Relaxed structures: Pm-3m BaZrO3(100) on Fm-3m BaF2(110)

3 cells of BaZrO3(100) on 2 of BaF2(110), with [010] along [1-10]; the film is strained by +3.8% and −2.2% in the plane and −0.1% along its normal. The learned potential PET-MAD placed the film on the substrate, for up to three pairs of terminations. DFT then relaxed up to 6 Å on each side of the interface, with the rest of the substrate held and the rest of the film rigid, and the same atoms of each slab alone.

The interface (33 Ba, 36 F, 45 O and 15 Zr atoms), relaxed in r2SCAN+rVV10:
129
Lattice="4.3524 0 0 0 12.3104 0 0 0 51.84" pbc="T T F"
F 2.176 1.424 6.686
F 2.177 4.73 6.675
F 2.176 7.579 6.686
F 2.177 10.885 6.675
Ba 4.351 0 6.763
Ba 4.351 6.155 6.763
Ba 2.174 3.079 8.741
Ba 2.174 9.234 8.741
F 0 1.529 8.82
F 4.351 4.629 8.819
F 0 7.684 8.82
F 4.351 10.784 8.819
Ba 4.351 0 11.015
F 2.175 1.545 10.983
F 2.177 4.61 10.982
Ba 4.351 6.156 11.015
F 2.175 7.7 10.983
F 2.177 10.765 10.982
F 0 1.539 13.181
Ba 2.176 3.078 13.181
F 0 4.616 13.181
F 0 7.694 13.181
Ba 2.176 9.233 13.181
F 0 10.772 13.181
Ba 0 0 15.357
F 2.176 1.539 15.357
F 2.176 4.616 15.357
Ba 0 6.155 15.357
F 2.176 7.694 15.357
F 2.176 10.772 15.357
F 0 1.539 17.533
Ba 2.176 3.078 17.533
F 0 4.616 17.533
F 0 7.694 17.533
Ba 2.176 9.233 17.533
F 0 10.772 17.533
F 2.176 1.418 19.553
F 2.177 4.749 19.613
Ba 0.001 6.254 19.76
F 2.178 7.766 19.846
F 2.179 10.648 19.834
Ba 0.001 12.213 19.759
F 4.349 1.758 21.573
Ba 2.174 3.049 21.57
F 4.352 4.625 21.884
Ba 2.181 9.204 22.138
F 0.005 10.734 22.082
F 0.007 7.589 22.159
F 2.169 0.801 22.779
Ba 4.342 0.384 23.917
F 2.208 3.649 24.154
Ba 0.001 5.548 24.268
F 2.196 7.241 24.285
F 2.202 10.928 24.357
O 2.249 1.119 26.052
O 0.062 3.239 26.271
Zr 2.152 3.168 26.291
O 2.249 5.264 26.3
O 0.051 7.259 26.429
Zr 2.154 7.353 26.444
Zr 2.14 11.352 26.427
O 0.057 11.434 26.464
O 2.228 9.345 26.749
O 2.212 3.122 28.347
Ba 4.331 1.147 28.377
Ba 4.333 5.226 28.384
Ba 4.348 9.351 28.442
O 2.215 11.601 28.445
O 2.211 7.147 28.457
O 2.24 9.348 30.45
O 0.05 3.187 30.485
Zr 2.163 3.183 30.509
O 2.256 5.223 30.544
O 0.043 7.292 30.545
Zr 2.173 7.28 30.529
O 0.045 11.396 30.531
Zr 2.171 11.411 30.527
O 2.261 1.149 30.587
Ba 0.014 1.137 32.603
O 2.19 3.189 32.603
Ba 0.014 5.241 32.603
O 2.19 7.292 32.603
Ba 0.014 9.344 32.603
O 2.19 11.396 32.603
O 2.19 1.137 34.697
O 0.014 3.189 34.697
Zr 2.19 3.189 34.697
O 2.19 5.241 34.697
O 0.014 7.292 34.697
Zr 2.19 7.292 34.697
O 2.19 9.344 34.697
O 0.014 11.396 34.697
Zr 2.19 11.396 34.697
Ba 0.014 1.137 36.791
O 2.19 3.189 36.791
Ba 0.014 5.241 36.791
O 2.19 7.292 36.791
Ba 0.014 9.344 36.791
O 2.19 11.396 36.791
O 2.19 1.137 38.886
O 0.014 3.189 38.886
Zr 2.19 3.189 38.886
O 2.19 5.241 38.886
O 0.014 7.292 38.886
Zr 2.19 7.292 38.886
O 2.19 9.344 38.886
O 0.014 11.396 38.886
Zr 2.19 11.396 38.886
Ba 0.015 1.136 40.94
Ba 0.015 5.24 40.94
Ba 0.015 9.343 40.94
O 2.188 3.189 40.966
O 2.188 7.292 40.966
O 2.188 11.396 40.966
O 2.166 1.136 43.062
O 0.003 3.186 43.105
Zr 2.195 3.188 43.115
O 2.166 5.24 43.062
O 0.003 7.289 43.105
Zr 2.195 7.292 43.115
O 2.166 9.343 43.062
O 0.003 11.393 43.105
Zr 2.195 11.395 43.115
Ba 0.026 1.14 44.984
Ba 0.026 5.243 44.984
Ba 0.026 9.347 44.984
O 2.174 3.185 45.145
O 2.174 7.289 45.145
O 2.174 11.392 45.145

The strained slab of Pm-3m BaZrO3(100) alone (15 Ba, 45 O and 15 Zr atoms), relaxed in r2SCAN+rVV10:
75
Lattice="4.3524 0 0 0 12.3104 0 0 0 32" pbc="T T F"
O 2.272 1.141 6.569
O 2.272 5.244 6.568
O 2.272 9.347 6.569
Zr 2.127 3.192 6.718
Zr 2.128 7.295 6.718
Zr 2.128 11.399 6.718
O 0.091 3.192 6.785
O 0.09 7.296 6.784
O 0.09 11.399 6.784
Ba 4.325 1.141 8.617
Ba 4.325 5.244 8.617
Ba 4.325 9.347 8.617
O 2.226 3.193 8.692
O 2.226 7.295 8.692
O 2.226 11.4 8.692
O 2.261 1.141 10.784
O 0.053 3.193 10.818
Zr 2.165 3.192 10.809
O 2.262 5.244 10.784
O 0.053 7.296 10.818
Zr 2.166 7.296 10.809
O 2.262 9.348 10.783
O 0.053 11.4 10.818
Zr 2.166 11.399 10.809
Ba 0.016 1.141 12.877
O 2.192 3.193 12.877
Ba 0.016 5.245 12.877
O 2.192 7.296 12.877
Ba 0.016 9.348 12.877
O 2.192 11.4 12.877
O 2.192 1.141 14.971
O 0.016 3.193 14.971
Zr 2.192 3.193 14.971
O 2.192 5.245 14.971
O 0.016 7.296 14.971
Zr 2.192 7.296 14.971
O 2.192 9.348 14.971
O 0.016 11.4 14.971
Zr 2.192 11.4 14.971
Ba 0.016 1.141 17.066
O 2.192 3.193 17.066
Ba 0.016 5.245 17.066
O 2.192 7.296 17.066
Ba 0.016 9.348 17.066
O 2.192 11.4 17.066
O 2.192 1.141 19.16
O 0.016 3.193 19.16
Zr 2.192 3.193 19.16
O 2.192 5.245 19.16
O 0.016 7.296 19.16
Zr 2.192 7.296 19.16
O 2.192 9.348 19.16
O 0.016 11.4 19.16
Zr 2.192 11.4 19.16
Ba 0.017 1.14 21.215
O 2.189 3.193 21.241
Ba 0.017 5.243 21.215
O 2.189 7.296 21.241
Ba 0.017 9.347 21.215
O 2.189 11.4 21.241
O 2.168 1.14 23.337
O 2.168 5.244 23.337
O 2.168 9.347 23.337
O 0.005 3.19 23.379
Zr 2.197 3.192 23.389
O 0.005 7.293 23.379
Zr 2.197 7.296 23.389
O 0.005 11.396 23.379
Zr 2.197 11.399 23.389
Ba 0.028 1.143 25.259
Ba 0.028 5.247 25.259
Ba 0.028 9.351 25.259
O 2.176 3.189 25.42
O 2.176 7.292 25.42
O 2.176 11.396 25.42

The interface (33 Ba, 36 F, 45 O and 15 Zr atoms), relaxed in r2SCAN+rVV10:
129
Lattice="4.3524 0 0 0 12.3104 0 0 0 51.84" pbc="T T F"
F 2.176 1.424 6.55
F 2.177 4.73 6.539
F 2.176 7.579 6.55
F 2.177 10.885 6.539
Ba 4.351 0 6.627
Ba 4.351 6.155 6.627
Ba 2.174 3.079 8.605
Ba 2.174 9.234 8.605
F 0 1.529 8.684
F 4.351 4.629 8.683
F 0 7.684 8.684
F 4.351 10.784 8.683
F 2.175 1.545 10.847
F 2.177 4.61 10.847
F 2.175 7.7 10.847
F 2.177 10.765 10.847
Ba 4.351 0 10.879
Ba 4.351 6.156 10.879
F 0 1.539 13.045
Ba 2.176 3.078 13.045
F 0 4.616 13.045
F 0 7.694 13.045
Ba 2.176 9.233 13.045
F 0 10.772 13.045
Ba 0 0 15.221
F 2.176 1.539 15.221
F 2.176 4.616 15.221
Ba 0 6.155 15.221
F 2.176 7.694 15.221
F 2.176 10.772 15.221
F 0 1.539 17.397
Ba 2.176 3.078 17.397
F 0 4.616 17.397
F 0 7.694 17.397
Ba 2.176 9.233 17.397
F 0 10.772 17.397
F 2.177 1.516 19.569
F 2.177 4.641 19.568
Ba 0 6.194 19.571
F 2.177 7.726 19.619
F 2.177 10.741 19.619
Ba 0 12.273 19.571
F 0.001 1.581 21.695
Ba 2.177 3.079 21.721
F 0.001 4.577 21.696
F 0.001 7.694 21.782
F 0.001 10.774 21.782
Ba 2.177 9.234 21.903
Ba 0.001 0.161 23.855
Ba 0.003 5.998 23.855
F 2.178 1.655 23.985
F 2.179 4.505 23.985
F 2.178 7.499 23.986
F 2.177 10.97 23.985
O 0.009 0.809 26.371
Ba 2.174 3.081 26.382
O 0.009 5.337 26.371
O 0.007 9.23 26.528
Ba 2.179 7.302 26.658
Ba 2.177 11.16 26.657
O 0.014 3.075 28.258
Zr 0.002 1.025 28.435
Zr 4.352 5.127 28.437
O 2.185 1.032 28.461
O 2.186 5.118 28.46
O 0.013 7.175 28.616
Zr 0.003 9.231 28.55
O 2.184 9.23 28.587
O 0.013 11.286 28.618
O 0.007 1.103 30.579
Ba 2.177 3.075 30.609
O 0.008 5.048 30.578
Ba 2.179 7.163 30.642
O 0.006 9.229 30.647
Ba 2.18 11.302 30.641
Zr 0.005 1.024 32.689
O 2.181 1.024 32.689
O 0.005 3.076 32.689
Zr 0.005 5.127 32.689
O 2.181 5.127 32.689
O 0.005 7.179 32.689
Zr 0.005 9.231 32.689
O 2.181 9.231 32.689
O 0.005 11.283 32.689
O 0.005 1.024 34.783
Ba 2.181 3.076 34.783
O 0.005 5.127 34.783
Ba 2.181 7.179 34.783
O 0.005 9.231 34.783
Ba 2.181 11.283 34.783
Zr 0.005 1.024 36.878
O 2.181 1.024 36.878
O 0.005 3.076 36.878
Zr 0.005 5.127 36.878
O 2.181 5.127 36.878
O 0.005 7.179 36.878
Zr 0.005 9.231 36.878
O 2.181 9.231 36.878
O 0.005 11.283 36.878
O 0.005 1.024 38.972
Ba 2.181 3.076 38.972
O 0.005 5.127 38.972
Ba 2.181 7.179 38.972
O 0.005 9.231 38.972
Ba 2.181 11.283 38.972
O 2.209 1.019 41.035
Zr 4.337 1.023 41.04
O 2.209 5.123 41.035
Zr 4.337 5.127 41.04
O 2.209 9.226 41.035
Zr 4.337 9.23 41.04
O 0.052 3.075 41.062
O 0.052 7.178 41.062
O 0.052 11.282 41.062
O 0.039 1.022 43.153
Ba 2.146 3.079 43.228
O 0.039 5.126 43.153
Ba 2.146 7.182 43.228
O 0.039 9.229 43.153
Ba 2.146 11.285 43.228
O 2.25 1.026 45.066
Zr 4.295 1.023 45.133
O 2.25 5.13 45.066
Zr 4.295 5.127 45.133
O 2.25 9.233 45.066
Zr 4.295 9.23 45.133
O 0.083 3.073 45.279
O 0.083 7.177 45.279
O 0.083 11.28 45.279

The strained slab of Pm-3m BaZrO3(100) alone (15 Ba, 45 O and 15 Zr atoms), relaxed in r2SCAN+rVV10:
75
Lattice="4.3524 0 0 0 12.3104 0 0 0 32" pbc="T T F"
O 4.218 1.024 6.582
O 4.217 5.128 6.582
O 4.218 9.232 6.582
Ba 2.336 3.076 6.722
Ba 2.336 7.179 6.722
Ba 2.335 11.283 6.722
Zr 0.059 1.024 8.611
O 2.139 1.024 8.63
Zr 0.059 5.128 8.611
O 2.139 5.128 8.629
Zr 0.059 9.231 8.611
O 2.139 9.231 8.629
O 4.261 3.076 8.664
O 4.261 7.179 8.662
O 4.261 11.283 8.664
O 4.323 1.025 10.747
O 4.323 5.128 10.747
O 4.323 9.231 10.747
Ba 2.221 3.076 10.779
Ba 2.221 7.18 10.78
Ba 2.22 11.283 10.78
Zr 0.007 1.025 12.83
O 2.183 1.025 12.83
O 0.007 3.077 12.83
Zr 0.007 5.128 12.83
O 2.183 5.128 12.83
O 0.007 7.18 12.83
Zr 0.007 9.232 12.83
O 2.183 9.232 12.83
O 0.007 11.284 12.83
O 0.007 1.025 14.924
Ba 2.183 3.077 14.924
O 0.007 5.128 14.924
Ba 2.183 7.18 14.924
O 0.007 9.232 14.924
Ba 2.183 11.284 14.924
Zr 0.007 1.025 17.019
O 2.183 1.025 17.019
O 0.007 3.077 17.019
Zr 0.007 5.128 17.019
O 2.183 5.128 17.019
O 0.007 7.18 17.019
Zr 0.007 9.232 17.019
O 2.183 9.232 17.019
O 0.007 11.284 17.019
O 0.007 1.025 19.113
Ba 2.183 3.077 19.113
O 0.007 5.128 19.113
Ba 2.183 7.18 19.113
O 0.007 9.232 19.113
Ba 2.183 11.284 19.113
O 2.211 1.02 21.176
Zr 4.34 1.024 21.181
O 0.054 3.076 21.204
O 2.211 5.124 21.176
Zr 4.34 5.128 21.181
O 0.054 7.179 21.204
O 2.211 9.227 21.176
Zr 4.34 9.231 21.181
O 0.054 11.283 21.204
O 0.041 1.023 23.294
O 0.041 5.127 23.294
O 0.041 9.23 23.294
Ba 2.148 3.079 23.369
Ba 2.148 7.183 23.369
Ba 2.148 11.286 23.369
O 2.252 1.027 25.207
O 2.252 5.131 25.207
O 2.252 9.234 25.207
Zr 4.297 1.024 25.274
Zr 4.297 5.128 25.274
Zr 4.297 9.231 25.274
O 0.085 3.074 25.42
O 0.085 7.178 25.42
O 0.085 11.281 25.42
